Relaxed structures: P-3m1 MgBr2(0001) on Fd-3m Ge(100)

6 cells of MgBr2(0001) on 5 of Ge(100), with [11-20] along [011]; the film is strained by +4.6% and +0.7% in the plane and −1.7% along its normal. The learned potential PET-MAD placed the film on the substrate, for up to three pairs of terminations. DFT then relaxed up to 6 Å on each side of the interface, with the rest of the substrate held and the rest of the film rigid, and the same atoms of each slab alone.

The interface (36 Br, 80 Ge, 10 H and 18 Mg atoms), relaxed in r2SCAN+rVV10:
144
Lattice="4.0008 0 0 0 20.004 0 0 0 53.76" pbc="T T F"
H 1.194 2.016 6.684
H 2.812 2.007 6.689
H 1.194 6.016 6.684
H 2.812 6.008 6.689
H 1.194 10.017 6.684
H 2.812 10.009 6.689
H 1.194 14.018 6.684
H 2.812 14.01 6.689
H 1.194 18.019 6.684
H 2.812 18.011 6.689
Ge 0.005 2.009 7.629
Ge 0.005 6.01 7.629
Ge 0.005 10.011 7.629
Ge 0.005 14.011 7.629
Ge 0.005 18.012 7.629
Ge 0.003 0.008 9.006
Ge 0.003 4.009 9.006
Ge 0.003 8.01 9.006
Ge 0.003 12.011 9.006
Ge 0.003 16.012 9.006
Ge 2.004 0.005 10.415
Ge 2.004 4.005 10.415
Ge 2.004 8.006 10.415
Ge 2.004 12.007 10.415
Ge 2.004 16.008 10.415
Ge 2.001 2.005 11.836
Ge 2.001 6.005 11.836
Ge 2.001 10.006 11.836
Ge 2.001 14.007 11.836
Ge 2.001 18.008 11.836
Ge 0 2 13.253
Ge 0 6.001 13.253
Ge 0 10.002 13.253
Ge 0 14.003 13.253
Ge 0 18.004 13.253
Ge 0 0 14.667
Ge 0 4.001 14.667
Ge 0 8.002 14.667
Ge 0 12.002 14.667
Ge 0 16.003 14.667
Ge 2 0 16.082
Ge 2 4.001 16.082
Ge 2 8.002 16.082
Ge 2 12.002 16.082
Ge 2 16.003 16.082
Ge 2 2 17.496
Ge 2 6.001 17.496
Ge 2 10.002 17.496
Ge 2 14.003 17.496
Ge 2 18.004 17.496
Ge 0 2 18.911
Ge 0 6.001 18.911
Ge 0 10.002 18.911
Ge 0 14.003 18.911
Ge 0 18.004 18.911
Ge 0 0 20.325
Ge 0 4.001 20.325
Ge 0 8.002 20.325
Ge 0 12.002 20.325
Ge 0 16.003 20.325
Ge 2 0 21.74
Ge 2 4.001 21.74
Ge 2 8.002 21.74
Ge 2 12.002 21.74
Ge 2 16.003 21.74
Ge 2 2 23.154
Ge 2 6.001 23.154
Ge 2 10.002 23.154
Ge 2 14.003 23.154
Ge 2 18.004 23.154
Ge 0.001 1.999 24.574
Ge 0 5.997 24.572
Ge 4 10.003 24.578
Ge 4 13.998 24.578
Ge 0 18.005 24.572
Ge 0.006 0 25.999
Ge 0.006 3.998 26
Ge 3.999 7.994 25.995
Ge 3.992 12 26.016
Ge 3.997 16.007 25.995
Ge 2.009 3.997 27.464
Ge 1.996 7.995 27.455
Ge 2.017 11.996 27.488
Ge 1.993 16 27.454
Ge 2.01 20.001 27.462
Ge 1.269 1.997 28.739
Ge 2.723 6.003 28.746
Ge 1.241 9.988 28.725
Ge 1.247 14.005 28.727
Ge 2.718 17.993 28.744
Br 1.008 5.277 31.847
Br 2.98 8.629 31.831
Br 2.981 15.319 31.838
Br 2.965 1.962 31.869
Br 0.992 11.971 31.866
Br 1.006 18.659 31.858
Mg 0.989 0.86 33.342
Mg 2.984 4.191 33.327
Mg 0.993 7.524 33.294
Mg 2.987 10.855 33.318
Mg 0.989 14.202 33.308
Mg 2.99 17.531 33.313
Br 0.975 3.087 34.796
Br 2.998 6.419 34.77
Br 0.985 9.737 34.776
Br 2.991 13.09 34.776
Br 0.984 16.425 34.777
Br 2.998 19.751 34.795
Br 2.987 2.017 38.012
Br 0.986 5.351 38.012
Br 2.987 8.685 38.012
Br 0.986 12.019 38.012
Br 2.987 15.353 38.012
Br 0.986 18.687 38.012
Mg 0.988 0.906 39.473
Mg 2.988 4.24 39.473
Mg 0.988 7.574 39.473
Mg 2.988 10.908 39.473
Mg 0.988 14.242 39.473
Mg 2.988 17.576 39.473
Br 0.988 3.127 40.935
Br 2.989 6.46 40.935
Br 0.988 9.794 40.935
Br 2.989 13.129 40.935
Br 0.988 16.462 40.935
Br 2.989 19.797 40.935
Br 2.981 2.045 44.182
Br 0.981 5.379 44.182
Br 2.981 8.713 44.182
Br 0.981 12.047 44.182
Br 2.981 15.381 44.182
Br 0.981 18.715 44.182
Mg 0.979 0.937 45.644
Mg 2.979 4.271 45.644
Mg 0.979 7.605 45.644
Mg 2.979 10.939 45.644
Mg 0.979 14.273 45.644
Mg 2.979 17.607 45.644
Br 0.982 3.161 47.114
Br 2.982 6.495 47.114
Br 0.982 9.829 47.114
Br 2.982 13.163 47.114
Br 0.982 16.497 47.114
Br 2.982 19.831 47.114

The strained slab of P-3m1 MgBr2(0001) alone (36 Br and 18 Mg atoms), relaxed in r2SCAN+rVV10:
54
Lattice="4.0008 0 0 0 20.004 0 0 0 28.8" pbc="T T F"
Br 2.986 1.958 6.768
Br 0.986 5.291 6.769
Br 2.985 8.626 6.769
Br 0.986 11.96 6.769
Br 2.985 15.294 6.769
Br 0.985 18.628 6.77
Mg 0.984 0.85 8.239
Mg 2.984 4.183 8.239
Mg 0.983 7.517 8.239
Mg 2.985 10.852 8.239
Mg 0.983 14.186 8.239
Mg 2.983 17.52 8.239
Br 0.986 3.074 9.701
Br 2.986 6.406 9.7
Br 0.987 9.741 9.7
Br 2.986 13.076 9.7
Br 0.985 16.41 9.7
Br 2.986 19.742 9.7
Br 2.988 2.006 12.929
Br 0.987 5.339 12.929
Br 2.988 8.674 12.929
Br 0.987 12.008 12.929
Br 2.988 15.342 12.929
Br 0.987 18.676 12.929
Mg 0.989 0.894 14.391
Mg 2.989 4.228 14.391
Mg 0.989 7.562 14.391
Mg 2.989 10.896 14.391
Mg 0.989 14.23 14.391
Mg 2.989 17.564 14.391
Br 0.989 3.115 15.852
Br 2.99 6.449 15.852
Br 0.989 9.783 15.852
Br 2.99 13.117 15.852
Br 0.989 16.451 15.852
Br 2.99 19.785 15.852
Br 2.982 2.033 19.1
Br 0.982 5.367 19.1
Br 2.982 8.701 19.1
Br 0.982 12.035 19.1
Br 2.982 15.369 19.1
Br 0.982 18.703 19.1
Mg 0.98 0.925 20.561
Mg 2.98 4.259 20.561
Mg 0.98 7.593 20.561
Mg 2.98 10.927 20.561
Mg 0.98 14.261 20.561
Mg 2.98 17.595 20.561
Br 0.983 3.149 22.032
Br 2.983 6.483 22.032
Br 0.983 9.817 22.032
Br 2.983 13.151 22.032
Br 0.983 16.485 22.032
Br 2.983 19.819 22.032
